Relaxed structures from a DFT study of gaseous Ru(allyl)2(CO); name: bis(allyl)(carbonyl)ruthenium

They can include metastable forms and fragments. An ion may have rearranged or come apart. Learned potentials proposed many of the starting structures.

The neutral form of Ru(allyl)2(CO) (7 C, 10 H, 1 O and 1 Ru atoms, singlet), relaxed in ωB97X-D3(BJ):
19
pbc="F F F"
Ru -0.003 -0.062 -0.001
C 0.552 0.342 2.053
C 1.653 -0.223 1.355
C 2.12 0.342 0.137
H 0.142 -0.179 2.921
H 0.451 1.437 2.089
H 1.965 -1.243 1.61
H 2.889 -0.18 -0.436
H 2.137 1.437 0.032
C -0.523 0.502 -2.026
C -1.664 -0.024 -1.361
C -2.092 0.5 -0.111
H -0.149 0.005 -2.924
H -0.344 1.588 -1.997
H -2.046 -1.002 -1.675
H -2.898 0.001 0.432
H -2.029 1.585 0.06
C -0.062 -1.837 -0.06
O -0.1 -2.992 -0.099

The cation of Ru(allyl)2(CO) (7 C, 10 H, 1 O and 1 Ru atoms, charge +1, doublet), relaxed in ωB97X-D3(BJ):
19
pbc="F F F"
Ru -0.201 0.099 -0.272
C 0.293 -1.419 -1.769
C 1.43 -1.171 -0.972
C 1.328 -1.399 0.414
H 0.325 -1.171 -2.834
H -0.395 -2.23 -1.495
H 2.283 -0.616 -1.381
H 0.675 -2.198 0.788
H 2.171 -1.141 1.058
C 0.357 0.581 1.852
C -0.976 0.948 1.583
C -1.213 1.865 0.538
H 0.556 -0.184 2.605
H 1.164 1.306 1.69
H -1.805 0.379 2.02
H -2.244 2.099 0.259
H -0.478 2.655 0.332
C -1.311 0.642 -1.771
O -1.958 0.957 -2.645

The anion of Ru(allyl)2(CO) (7 C, 10 H, 1 O and 1 Ru atoms, charge -1, doublet), relaxed in ωB97X-D3(BJ):
19
pbc="F F F"
Ru -0.034 -0.212 0.005
C 0.864 0.528 1.884
C 1.726 -0.362 1.179
C 2.137 -0.04 -0.155
H 0.476 0.228 2.863
H 0.987 1.612 1.75
H 1.934 -1.357 1.589
H 2.739 -0.772 -0.704
H 2.362 1.006 -0.404
C -0.666 0.696 -1.909
C -1.76 0.151 -1.174
C -2.04 0.64 0.142
H -0.398 0.249 -2.872
H -0.442 1.768 -1.82
H -2.272 -0.744 -1.545
H -2.838 0.157 0.716
H -1.924 1.713 0.347
C -0.332 -2.052 0.043
O -0.52 -3.21 0.066
